Relaxed structures: F-43m CdTe(110) on P-3m1 HfSe2(0001)

4 cells of CdTe(110) on 10 of HfSe2(0001), with [001] along [1-100]; the film is strained by +1.7% and −0.4% in the plane and −0.3% along its normal. The learned potential PET-MAD placed the film on the substrate, for up to three pairs of terminations. DFT then relaxed up to 6 Å on each side of the interface, with the rest of the substrate held and the rest of the film rigid, and the same atoms of each slab alone.

The interface (40 Cd, 40 Hf, 80 Se and 40 Te atoms), relaxed in r2SCAN+rVV10:
200
Lattice="0 6.5034 0 -18.7739 0 0 0 0 60.48" pbc="T T F"
Se -16.899 1.083 7.259
Se -13.144 1.083 7.259
Se -9.389 1.083 7.259
Se -5.635 1.083 7.259
Se -1.88 1.083 7.259
Se -15.022 4.334 7.259
Se -11.267 4.334 7.259
Se -7.512 4.334 7.259
Se -3.757 4.334 7.259
Se -0.003 4.334 7.259
Hf -16.901 3.245 8.813
Hf -13.146 3.245 8.813
Hf -9.391 3.245 8.813
Hf -5.636 3.245 8.813
Hf -1.881 3.245 8.813
Hf -15.023 6.497 8.813
Hf -11.268 6.497 8.813
Hf -7.514 6.497 8.813
Hf -3.759 6.497 8.813
Hf -0.004 6.497 8.813
Se -15.021 2.17 10.364
Se -11.266 2.17 10.364
Se -7.511 2.17 10.364
Se -3.756 2.17 10.364
Se -0.002 2.17 10.364
Se -16.898 5.422 10.364
Se -13.143 5.422 10.364
Se -9.389 5.422 10.364
Se -5.634 5.422 10.364
Se -1.879 5.422 10.364
Se -16.896 1.084 13.471
Se -13.142 1.084 13.471
Se -9.387 1.084 13.471
Se -5.632 1.084 13.471
Se -1.877 1.084 13.471
Se -15.019 4.336 13.471
Se -11.264 4.336 13.471
Se -7.51 4.336 13.471
Se -3.755 4.336 13.471
Se 0 4.336 13.471
Hf -15.019 0 15.026
Hf -11.264 0 15.026
Hf -7.51 0 15.026
Hf -3.755 0 15.026
Hf 0 0 15.026
Hf -16.896 3.252 15.026
Hf -13.142 3.252 15.026
Hf -9.387 3.252 15.026
Hf -5.632 3.252 15.026
Hf -1.877 3.252 15.026
Se -15.019 2.168 16.581
Se -11.264 2.168 16.581
Se -7.51 2.168 16.581
Se -3.755 2.168 16.581
Se 0 2.168 16.581
Se -16.896 5.419 16.581
Se -13.142 5.419 16.581
Se -9.387 5.419 16.581
Se -5.632 5.419 16.581
Se -1.877 5.419 16.581
Se -16.896 1.084 19.661
Se -13.142 1.084 19.661
Se -9.387 1.084 19.661
Se -5.632 1.084 19.661
Se -1.877 1.084 19.661
Se -15.019 4.336 19.661
Se -11.264 4.336 19.661
Se -7.51 4.336 19.661
Se -3.755 4.336 19.661
Se 0 4.336 19.661
Hf -15.019 0 21.216
Hf -11.264 0 21.216
Hf -7.51 0 21.216
Hf -3.755 0 21.216
Hf 0 0 21.216
Hf -16.896 3.252 21.216
Hf -13.142 3.252 21.216
Hf -9.387 3.252 21.216
Hf -5.632 3.252 21.216
Hf -1.877 3.252 21.216
Se -15.019 2.168 22.771
Se -11.264 2.168 22.771
Se -7.51 2.168 22.771
Se -3.755 2.168 22.771
Se 0 2.168 22.771
Se -16.896 5.419 22.771
Se -13.142 5.419 22.771
Se -9.387 5.419 22.771
Se -5.632 5.419 22.771
Se -1.877 5.419 22.771
Se -16.901 1.094 25.844
Se -13.14 1.086 25.848
Se -9.385 1.061 25.859
Se -5.638 1.053 25.861
Se -1.887 1.074 25.85
Se -15.019 4.336 25.852
Se -11.259 4.327 25.859
Se -7.509 4.319 25.866
Se -3.764 4.322 25.862
Se -0.007 4.333 25.853
Hf -15.023 0.009 27.399
Hf -0.003 0.003 27.402
Hf -13.143 3.248 27.407
Hf -9.387 3.224 27.414
Hf -5.635 3.217 27.418
Hf -1.882 3.237 27.408
Hf -16.9 3.256 27.406
Hf -11.27 6.495 27.414
Hf -7.514 6.478 27.428
Hf -3.756 6.485 27.42
Se -7.512 2.142 28.963
Se -3.756 2.147 28.964
Se -15.022 2.175 28.971
Se -11.267 2.157 28.966
Se -0.003 2.168 28.968
Se -16.897 5.433 28.952
Se -13.156 5.423 28.963
Se -9.4 5.4 28.987
Se -5.63 5.394 28.994
Se -1.869 5.412 28.971
Te -17.116 3.688 32.203
Te -12.44 3.704 32.212
Te -7.743 3.747 32.223
Te -3.032 3.73 32.219
Cd -14.784 5.002 32.932
Cd -10.105 5.029 32.905
Cd -5.382 5.042 32.885
Cd -0.674 5.01 32.923
Cd -17.126 2.256 34.61
Cd -12.424 2.258 34.61
Cd -7.734 2.269 34.601
Cd -3.052 2.264 34.604
Te -14.776 0.645 34.691
Te -0.7 0.648 34.691
Te -10.08 0.651 34.692
Te -5.392 0.651 34.69
Te -17.122 3.863 36.961
Te -12.429 3.863 36.961
Te -7.736 3.863 36.961
Te -3.042 3.863 36.961
Cd -14.776 5.459 36.962
Cd -10.082 5.459 36.962
Cd -5.389 5.459 36.962
Cd -0.696 5.459 36.962
Te -14.776 0.611 39.263
Te -10.082 0.611 39.263
Te -5.389 0.611 39.263
Te -0.695 0.611 39.263
Cd -17.123 2.208 39.263
Cd -12.429 2.208 39.263
Cd -7.736 2.208 39.263
Cd -3.042 2.208 39.263
Te -17.122 3.863 41.564
Te -12.429 3.863 41.564
Te -7.736 3.863 41.564
Te -3.042 3.863 41.564
Cd -14.776 5.459 41.564
Cd -10.082 5.459 41.564
Cd -5.389 5.459 41.564
Cd -0.696 5.459 41.564
Te -14.776 0.611 43.865
Te -10.082 0.611 43.865
Te -5.389 0.611 43.865
Te -0.695 0.611 43.865
Cd -17.123 2.208 43.865
Cd -12.429 2.208 43.865
Cd -7.736 2.208 43.865
Cd -3.042 2.208 43.865
Te -17.122 3.863 46.167
Te -12.429 3.863 46.167
Te -7.736 3.863 46.167
Te -3.042 3.863 46.167
Cd -14.776 5.459 46.167
Cd -10.082 5.459 46.167
Cd -5.389 5.459 46.167
Cd -0.696 5.459 46.167
Te -14.776 0.611 48.468
Te -10.082 0.611 48.468
Te -5.389 0.611 48.468
Te -0.695 0.611 48.468
Cd -17.123 2.208 48.468
Cd -12.429 2.208 48.468
Cd -7.736 2.208 48.468
Cd -3.042 2.208 48.468
Te -17.122 3.908 50.727
Te -12.428 3.908 50.727
Te -7.735 3.908 50.727
Te -3.041 3.908 50.727
Cd -14.773 5.518 50.84
Cd -10.08 5.518 50.84
Cd -5.386 5.518 50.84
Cd -0.693 5.518 50.84
Cd -17.123 1.736 52.46
Cd -12.43 1.736 52.46
Cd -7.736 1.736 52.46
Cd -3.043 1.736 52.46
Te -14.775 0.462 53.246
Te -10.081 0.462 53.246
Te -5.388 0.462 53.246
Te -0.695 0.462 53.246

The strained slab of F-43m CdTe(110) alone (40 Cd and 40 Te atoms), relaxed in r2SCAN+rVV10:
80
Lattice="0 6.5034 0 -18.7739 0 0 0 0 34.56" pbc="T T F"
Te -17.124 3.705 6.747
Te -12.431 3.705 6.747
Te -7.737 3.705 6.747
Te -3.043 3.705 6.747
Cd -14.777 4.983 7.531
Cd -10.084 4.983 7.532
Cd -5.39 4.983 7.531
Cd -0.697 4.983 7.531
Cd -17.124 2.263 9.156
Cd -12.431 2.263 9.156
Cd -7.737 2.263 9.156
Cd -3.044 2.263 9.156
Te -14.779 0.65 9.268
Te -10.085 0.65 9.268
Te -5.392 0.65 9.268
Te -0.698 0.65 9.268
Te -17.127 3.858 11.528
Te -12.433 3.858 11.528
Te -7.74 3.858 11.528
Te -3.046 3.858 11.528
Cd -14.78 5.455 11.528
Cd -10.087 5.455 11.528
Cd -5.393 5.455 11.528
Cd -0.7 5.455 11.528
Te -14.78 0.607 13.829
Te -10.086 0.607 13.829
Te -5.393 0.607 13.829
Te -0.699 0.607 13.829
Cd -17.127 2.203 13.829
Cd -12.433 2.203 13.829
Cd -7.74 2.203 13.829
Cd -3.046 2.203 13.829
Te -17.127 3.858 16.131
Te -12.433 3.858 16.131
Te -7.74 3.858 16.131
Te -3.046 3.858 16.131
Cd -14.78 5.455 16.131
Cd -10.087 5.455 16.131
Cd -5.393 5.455 16.131
Cd -0.7 5.455 16.131
Te -14.78 0.607 18.432
Te -10.086 0.607 18.432
Te -5.393 0.607 18.432
Te -0.699 0.607 18.432
Cd -17.127 2.203 18.432
Cd -12.433 2.203 18.432
Cd -7.74 2.203 18.432
Cd -3.046 2.203 18.432
Te -17.127 3.858 20.733
Te -12.433 3.858 20.733
Te -7.74 3.858 20.733
Te -3.046 3.858 20.733
Cd -14.78 5.455 20.733
Cd -10.087 5.455 20.733
Cd -5.393 5.455 20.733
Cd -0.7 5.455 20.733
Te -14.78 0.607 23.035
Te -10.086 0.607 23.035
Te -5.393 0.607 23.035
Te -0.699 0.607 23.035
Cd -17.127 2.203 23.035
Cd -12.433 2.203 23.035
Cd -7.74 2.203 23.035
Cd -3.046 2.203 23.035
Te -17.126 3.904 25.294
Te -12.432 3.904 25.294
Te -7.739 3.904 25.294
Te -3.045 3.904 25.294
Cd -14.777 5.513 25.406
Cd -10.084 5.513 25.406
Cd -5.39 5.513 25.406
Cd -0.697 5.513 25.406
Cd -17.127 1.732 27.027
Cd -12.434 1.732 27.027
Cd -7.74 1.732 27.027
Cd -3.047 1.732 27.027
Te -14.779 0.458 27.813
Te -10.085 0.458 27.813
Te -5.392 0.458 27.813
Te -0.699 0.458 27.813
